Relaxed structures: Pnma MoO3(100) on P-6m2 GaSe(0001)

5 cells of MoO3(100) on 6 of GaSe(0001), with [010] along [11-20]; the film is strained by +2.0% and +0.1% in the plane and −0.7% along its normal. The learned potential PET-MAD placed the film on the substrate, for up to three pairs of terminations. DFT then relaxed up to 6 Å on each side of the interface, with the rest of the substrate held and the rest of the film rigid, and the same atoms of each slab alone.

The interface (48 Ga, 30 Mo, 90 O and 48 Se atoms), relaxed in r2SCAN+rVV10:
216
Lattice="3.7598 0 0 0 19.5365 0 0 0 64.8" pbc="T T F"
Se 1.879 1.089 6.736
Se 3.759 4.345 6.736
Se 1.879 7.601 6.736
Se 3.759 10.857 6.736
Se 1.879 14.113 6.736
Se 3.759 17.369 6.736
Ga 3.757 0.003 7.898
Ga 1.877 3.259 7.898
Ga 3.757 6.515 7.898
Ga 1.877 9.771 7.898
Ga 3.757 13.027 7.898
Ga 1.877 16.283 7.898
Ga 0.001 0 10.339
Ga 1.881 3.256 10.339
Ga 0.001 6.512 10.339
Ga 1.881 9.768 10.339
Ga 0.001 13.024 10.339
Ga 1.881 16.28 10.339
Se 1.88 1.085 11.499
Se 0 4.341 11.499
Se 1.88 7.597 11.499
Se 0 10.854 11.499
Se 1.88 14.11 11.499
Se 0 17.366 11.499
Se 0 0 14.766
Se 1.88 3.256 14.766
Se 0 6.512 14.766
Se 1.88 9.768 14.766
Se 0 13.024 14.766
Se 1.88 16.28 14.766
Ga 0 2.171 15.924
Ga 1.88 5.427 15.924
Ga 0 8.683 15.924
Ga 1.88 11.939 15.924
Ga 0 15.195 15.924
Ga 1.88 18.451 15.924
Ga 0 2.171 18.355
Ga 1.88 5.427 18.355
Ga 0 8.683 18.355
Ga 1.88 11.939 18.355
Ga 0 15.195 18.355
Ga 1.88 18.451 18.355
Se 0 0 19.512
Se 1.88 3.256 19.512
Se 0 6.512 19.512
Se 1.88 9.768 19.512
Se 0 13.024 19.512
Se 1.88 16.28 19.512
Se 1.88 1.085 22.779
Se 0 4.341 22.779
Se 1.88 7.597 22.779
Se 0 10.854 22.779
Se 1.88 14.11 22.779
Se 0 17.366 22.779
Ga 0 0 23.937
Ga 1.88 3.256 23.937
Ga 0 6.512 23.937
Ga 1.88 9.768 23.937
Ga 0 13.024 23.937
Ga 1.88 16.28 23.937
Ga 0 0 26.369
Ga 1.88 3.256 26.369
Ga 0 6.512 26.369
Ga 1.88 9.768 26.369
Ga 0 13.024 26.369
Ga 1.88 16.28 26.369
Se 1.88 1.085 27.527
Se 0 4.341 27.527
Se 1.88 7.597 27.527
Se 0 10.854 27.527
Se 1.88 14.11 27.527
Se 0 17.366 27.527
Se 0 0 30.794
Se 1.88 3.256 30.794
Se 0 6.512 30.794
Se 1.88 9.768 30.794
Se 0 13.024 30.794
Se 1.88 16.28 30.794
Ga 1.877 11.938 31.942
Ga 0.002 15.198 31.948
Ga 0.001 2.173 31.968
Ga 1.878 5.426 31.962
Ga 0.002 8.683 31.952
Ga 1.879 18.453 31.96
Ga 0.002 2.171 34.413
Ga 1.871 5.43 34.403
Ga 0.012 8.69 34.382
Ga 1.865 11.936 34.364
Ga 0.008 15.195 34.376
Ga 1.876 18.446 34.398
Se 3.748 6.53 35.538
Se 1.897 9.777 35.517
Se 3.739 13.017 35.496
Se 1.893 16.264 35.527
Se 3.753 19.525 35.55
Se 1.884 3.262 35.562
O 0.829 1.513 38.442
O 0.76 17.151 38.439
O 0.844 5.37 38.453
O 0.748 9.301 38.453
O 0.894 13.22 38.458
Mo 0.825 1.672 40.106
Mo 0.82 5.572 40.11
Mo 0.79 9.487 40.113
Mo 0.84 13.404 40.117
Mo 0.793 17.312 40.101
O 0.816 3.41 40.324
O 0.816 7.313 40.303
O 0.813 11.226 40.311
O 0.815 15.147 40.297
O 0.805 19.051 40.313
O 2.697 1.411 40.6
O 2.701 5.313 40.608
O 2.679 9.222 40.609
O 2.709 13.143 40.61
O 2.675 17.052 40.595
O 0.817 1.365 42.426
O 0.818 5.273 42.424
O 0.808 9.179 42.422
O 0.827 13.089 42.423
O 0.811 17 42.423
O 2.697 3.265 42.706
O 2.692 7.173 42.707
O 2.698 11.082 42.711
O 2.696 14.991 42.71
O 2.694 18.896 42.703
Mo 2.699 1.09 42.924
Mo 2.696 4.995 42.924
Mo 2.687 8.903 42.924
Mo 2.707 12.812 42.926
Mo 2.691 16.722 42.925
O 2.695 1.265 44.584
O 2.695 5.172 44.584
O 2.695 9.08 44.584
O 2.695 12.987 44.584
O 2.695 16.894 44.584
O 0.818 3.228 45.184
O 0.818 7.135 45.184
O 0.818 11.042 45.184
O 0.818 14.95 45.184
O 0.818 18.857 45.184
Mo 0.818 3.068 46.852
Mo 0.818 6.975 46.852
Mo 0.818 10.883 46.852
Mo 0.818 14.79 46.852
Mo 0.818 18.697 46.852
O 0.82 1.342 47.074
O 0.82 5.249 47.074
O 0.82 9.156 47.074
O 0.82 13.064 47.074
O 0.82 16.971 47.074
O 2.699 3.351 47.349
O 2.699 7.259 47.349
O 2.699 11.166 47.349
O 2.699 15.073 47.349
O 2.699 18.981 47.349
O 0.81 3.36 49.176
O 0.81 7.267 49.176
O 0.81 11.175 49.176
O 0.81 15.082 49.176
O 0.81 18.989 49.176
O 2.689 1.465 49.455
O 2.689 5.373 49.455
O 2.689 9.28 49.455
O 2.689 13.187 49.455
O 2.689 17.095 49.455
Mo 2.692 3.646 49.672
Mo 2.692 7.553 49.672
Mo 2.692 11.461 49.672
Mo 2.692 15.368 49.672
Mo 2.692 19.275 49.672
O 2.692 3.481 51.34
O 2.692 7.388 51.34
O 2.692 11.296 51.34
O 2.692 15.203 51.34
O 2.692 19.11 51.34
O 0.812 1.53 51.948
O 0.812 5.438 51.948
O 0.812 9.345 51.948
O 0.812 13.252 51.948
O 0.812 17.16 51.948
Mo 0.811 1.694 53.611
Mo 0.811 5.602 53.611
Mo 0.811 9.509 53.611
Mo 0.811 13.416 53.611
Mo 0.811 17.324 53.611
O 0.803 3.424 53.83
O 0.803 7.331 53.83
O 0.803 11.239 53.83
O 0.803 15.146 53.83
O 0.803 19.053 53.83
O 2.683 1.417 54.105
O 2.683 5.324 54.105
O 2.683 9.232 54.105
O 2.683 13.139 54.105
O 2.683 17.046 54.105
O 0.804 1.396 55.939
O 0.804 5.304 55.939
O 0.804 9.211 55.939
O 0.804 13.118 55.939
O 0.804 17.026 55.939
O 2.685 3.292 56.234
O 2.685 7.2 56.234
O 2.685 11.107 56.234
O 2.685 15.014 56.234
O 2.685 18.922 56.234
Mo 2.684 1.121 56.445
Mo 2.684 5.028 56.445
Mo 2.684 8.935 56.445
Mo 2.684 12.843 56.445
Mo 2.684 16.75 56.445
O 2.683 1.301 58.101
O 2.683 5.209 58.101
O 2.683 9.116 58.101
O 2.683 13.023 58.101
O 2.683 16.93 58.101

The strained slab of Pnma MoO3(100) alone (30 Mo and 90 O atoms), relaxed in r2SCAN+rVV10:
120
Lattice="3.7598 0 0 0 19.5365 0 0 0 33.6" pbc="T T F"
O 0.803 1.508 7.037
O 0.803 5.415 7.037
O 0.803 9.321 7.037
O 0.803 13.229 7.037
O 0.803 17.136 7.037
Mo 0.803 1.68 8.693
Mo 0.803 5.587 8.693
Mo 0.803 9.495 8.693
Mo 0.803 13.402 8.693
Mo 0.803 17.309 8.694
O 0.803 3.415 8.907
O 0.803 7.322 8.906
O 0.803 11.229 8.908
O 0.803 15.136 8.908
O 0.803 19.044 8.907
O 2.683 1.402 9.191
O 2.683 5.31 9.19
O 2.683 9.217 9.191
O 2.683 13.124 9.191
O 2.683 17.032 9.191
O 0.803 1.365 11.018
O 0.803 5.273 11.018
O 0.803 9.18 11.019
O 0.803 13.087 11.018
O 0.803 16.994 11.018
O 2.683 3.263 11.295
O 2.683 7.17 11.296
O 2.683 11.077 11.296
O 2.683 14.984 11.295
O 2.683 18.892 11.295
Mo 2.683 1.085 11.513
Mo 2.683 4.992 11.512
Mo 2.683 8.9 11.513
Mo 2.683 12.807 11.513
Mo 2.683 16.714 11.513
O 2.683 1.259 13.173
O 2.683 5.166 13.173
O 2.683 9.073 13.173
O 2.683 12.98 13.173
O 2.683 16.888 13.173
O 0.806 3.221 13.773
O 0.806 7.129 13.773
O 0.806 11.036 13.773
O 0.806 14.943 13.773
O 0.806 18.851 13.773
Mo 0.807 3.062 15.441
Mo 0.807 6.969 15.441
Mo 0.807 10.876 15.441
Mo 0.807 14.784 15.441
Mo 0.807 18.691 15.441
O 0.809 1.335 15.663
O 0.809 5.243 15.663
O 0.809 9.15 15.663
O 0.809 13.057 15.663
O 0.809 16.965 15.663
O 2.688 3.345 15.938
O 2.688 7.252 15.938
O 2.688 11.159 15.938
O 2.688 15.067 15.938
O 2.688 18.974 15.938
O 0.799 3.353 17.765
O 0.799 7.261 17.765
O 0.799 11.168 17.765
O 0.799 15.075 17.765
O 0.799 18.983 17.765
O 2.677 1.459 18.044
O 2.677 5.366 18.044
O 2.677 9.273 18.044
O 2.677 13.181 18.044
O 2.677 17.088 18.044
Mo 2.681 3.64 18.261
Mo 2.681 7.547 18.261
Mo 2.681 11.454 18.261
Mo 2.681 15.361 18.261
Mo 2.681 19.269 18.261
O 2.68 3.475 19.929
O 2.68 7.382 19.929
O 2.68 11.289 19.929
O 2.68 15.197 19.929
O 2.68 19.104 19.929
O 0.8 1.524 20.537
O 0.8 5.431 20.537
O 0.8 9.338 20.537
O 0.8 13.246 20.537
O 0.8 17.153 20.537
Mo 0.799 1.688 22.2
Mo 0.799 5.595 22.2
Mo 0.799 9.502 22.2
Mo 0.799 13.41 22.2
Mo 0.799 17.317 22.2
O 0.791 3.418 22.419
O 0.791 7.325 22.419
O 0.791 11.232 22.419
O 0.791 15.139 22.419
O 0.791 19.047 22.419
O 2.672 1.411 22.694
O 2.672 5.318 22.694
O 2.672 9.225 22.694
O 2.672 13.133 22.694
O 2.672 17.04 22.694
O 0.792 1.39 24.528
O 0.792 5.297 24.528
O 0.792 9.204 24.528
O 0.792 13.112 24.528
O 0.792 17.019 24.528
O 2.673 3.286 24.823
O 2.673 7.193 24.823
O 2.673 11.101 24.823
O 2.673 15.008 24.823
O 2.673 18.915 24.823
Mo 2.672 1.114 25.034
Mo 2.672 5.021 25.034
Mo 2.672 8.929 25.034
Mo 2.672 12.836 25.034
Mo 2.672 16.743 25.034
O 2.671 1.295 26.69
O 2.671 5.202 26.69
O 2.671 9.109 26.69
O 2.671 13.017 26.69
O 2.671 16.924 26.69

The interface (48 Ga, 30 Mo, 90 O and 48 Se atoms), relaxed in r2SCAN+rVV10:
216
Lattice="3.7598 0 0 0 19.5365 0 0 0 64.8" pbc="T T F"
Se 3.759 0.003 6.769
Se 1.879 3.259 6.769
Se 3.759 6.515 6.769
Se 1.879 9.771 6.769
Se 3.759 13.027 6.769
Se 1.879 16.284 6.769
Ga 3.758 2.173 7.931
Ga 1.878 5.429 7.931
Ga 3.758 8.685 7.931
Ga 1.878 11.941 7.931
Ga 3.758 15.198 7.931
Ga 1.878 18.454 7.931
Ga 0.001 2.171 10.371
Ga 1.881 5.427 10.371
Ga 0.001 8.683 10.371
Ga 1.881 11.939 10.371
Ga 0.001 15.195 10.371
Ga 1.881 18.451 10.371
Se 0 0 11.532
Se 1.88 3.256 11.532
Se 0 6.512 11.532
Se 1.88 9.768 11.532
Se 0 13.024 11.532
Se 1.88 16.28 11.532
Se 1.88 1.085 14.799
Se 0 4.341 14.799
Se 1.88 7.597 14.799
Se 0 10.854 14.799
Se 1.88 14.11 14.799
Se 0 17.366 14.799
Ga 0 0 15.957
Ga 1.88 3.256 15.957
Ga 0 6.512 15.957
Ga 1.88 9.768 15.957
Ga 0 13.024 15.957
Ga 1.88 16.28 15.957
Ga 0 0 18.389
Ga 1.88 3.256 18.389
Ga 0 6.512 18.389
Ga 1.88 9.768 18.389
Ga 0 13.024 18.389
Ga 1.88 16.28 18.389
Se 1.88 1.085 19.548
Se 0 4.341 19.548
Se 1.88 7.597 19.548
Se 0 10.854 19.548
Se 1.88 14.11 19.548
Se 0 17.366 19.548
Se 0 0 22.814
Se 1.88 3.256 22.814
Se 0 6.512 22.814
Se 1.88 9.768 22.814
Se 0 13.024 22.814
Se 1.88 16.28 22.814
Ga 0 2.171 23.972
Ga 1.88 5.427 23.972
Ga 0 8.683 23.972
Ga 1.88 11.939 23.972
Ga 0 15.195 23.972
Ga 1.88 18.451 23.972
Ga 0 2.171 26.403
Ga 1.88 5.427 26.403
Ga 0 8.683 26.403
Ga 1.88 11.939 26.403
Ga 0 15.195 26.403
Ga 1.88 18.451 26.403
Se 0 0 27.56
Se 1.88 3.256 27.56
Se 0 6.512 27.56
Se 1.88 9.768 27.56
Se 0 13.024 27.56
Se 1.88 16.28 27.56
Se 1.88 1.085 30.827
Se 0 4.341 30.827
Se 1.88 7.597 30.827
Se 0 10.854 30.827
Se 1.88 14.11 30.827
Se 0 17.366 30.827
Ga 1.881 3.259 31.978
Ga 3.757 6.508 31.963
Ga 1.881 9.774 31.982
Ga 3.759 13.025 31.992
Ga 1.881 16.283 32.002
Ga 3.758 19.534 31.987
Ga 3.748 0 34.42
Ga 1.884 3.274 34.401
Ga 3.742 6.496 34.374
Ga 1.883 9.773 34.41
Ga 3.756 13.012 34.43
Ga 1.881 16.282 34.447
Se 1.865 1.112 35.536
Se 0.007 4.349 35.548
Se 1.856 7.578 35.493
Se 0.007 10.833 35.574
Se 1.874 14.096 35.578
Se 0.003 17.375 35.597
O 2.3 0.013 38.394
O 2.21 3.986 38.373
O 2.325 7.982 38.431
O 2.227 11.779 38.375
O 2.253 15.784 38.389
Mo 2.239 3.812 40.036
Mo 2.244 11.64 40.042
Mo 2.256 15.554 40.046
Mo 2.279 7.732 40.082
Mo 2.273 19.436 40.061
O 2.257 2.072 40.232
O 2.261 5.988 40.225
O 2.256 13.81 40.207
O 2.257 9.911 40.291
O 2.259 17.705 40.306
O 0.388 0.175 40.543
O 0.368 4.077 40.528
O 0.37 11.913 40.532
O 0.377 15.806 40.54
O 0.393 7.991 40.569
O 2.263 0.228 42.367
O 2.252 4.134 42.355
O 2.266 8.039 42.365
O 2.253 11.956 42.36
O 2.257 15.847 42.36
O 0.379 2.231 42.643
O 0.378 6.136 42.645
O 0.381 10.048 42.647
O 0.375 13.955 42.645
O 0.379 17.859 42.646
Mo 0.383 0.498 42.865
Mo 0.372 4.403 42.864
Mo 0.387 8.316 42.866
Mo 0.373 12.223 42.864
Mo 0.377 16.126 42.864
O 0.378 0.328 44.525
O 0.378 4.235 44.525
O 0.378 8.142 44.525
O 0.378 12.05 44.525
O 0.378 15.957 44.525
O 2.261 2.272 45.124
O 2.261 6.179 45.124
O 2.261 10.087 45.124
O 2.261 13.994 45.124
O 2.261 17.901 45.124
Mo 2.262 2.432 46.792
Mo 2.262 6.339 46.792
Mo 2.262 10.247 46.792
Mo 2.262 14.154 46.792
Mo 2.262 18.061 46.792
O 2.264 0.251 47.014
O 2.264 4.158 47.014
O 2.264 8.066 47.014
O 2.264 11.973 47.014
O 2.264 15.88 47.014
O 0.383 2.149 47.289
O 0.383 6.056 47.289
O 0.383 9.963 47.289
O 0.383 13.871 47.289
O 0.383 17.778 47.289
O 2.254 2.14 49.116
O 2.254 6.047 49.116
O 2.254 9.955 49.116
O 2.254 13.862 49.116
O 2.254 17.769 49.116
O 0.373 0.128 49.395
O 0.373 4.035 49.395
O 0.373 7.942 49.395
O 0.373 11.85 49.395
O 0.373 15.757 49.395
Mo 0.376 1.854 49.613
Mo 0.376 5.761 49.613
Mo 0.376 9.669 49.613
Mo 0.376 13.576 49.613
Mo 0.376 17.483 49.613
O 0.375 2.019 51.28
O 0.375 5.926 51.28
O 0.375 9.834 51.28
O 0.375 13.741 51.28
O 0.375 17.648 51.28
O 2.255 0.063 51.888
O 2.255 3.97 51.888
O 2.255 7.877 51.888
O 2.255 11.784 51.888
O 2.255 15.692 51.888
Mo 2.254 3.806 53.552
Mo 2.254 7.713 53.552
Mo 2.254 11.62 53.552
Mo 2.254 15.528 53.552
Mo 2.254 19.435 53.552
O 2.246 2.076 53.77
O 2.246 5.983 53.77
O 2.246 9.891 53.77
O 2.246 13.798 53.77
O 2.246 17.705 53.77
O 0.367 0.176 54.046
O 0.367 4.083 54.046
O 0.367 7.99 54.046
O 0.367 11.898 54.046
O 0.367 15.805 54.046
O 2.247 0.197 55.879
O 2.247 4.104 55.879
O 2.247 8.011 55.879
O 2.247 11.918 55.879
O 2.247 15.826 55.879
O 0.368 2.208 56.175
O 0.368 6.115 56.175
O 0.368 10.022 56.175
O 0.368 13.93 56.175
O 0.368 17.837 56.175
Mo 0.367 0.472 56.385
Mo 0.367 4.379 56.385
Mo 0.367 8.287 56.385
Mo 0.367 12.194 56.385
Mo 0.367 16.101 56.385
O 0.366 0.292 58.041
O 0.366 4.199 58.041
O 0.366 8.106 58.041
O 0.366 12.014 58.041
O 0.366 15.921 58.041
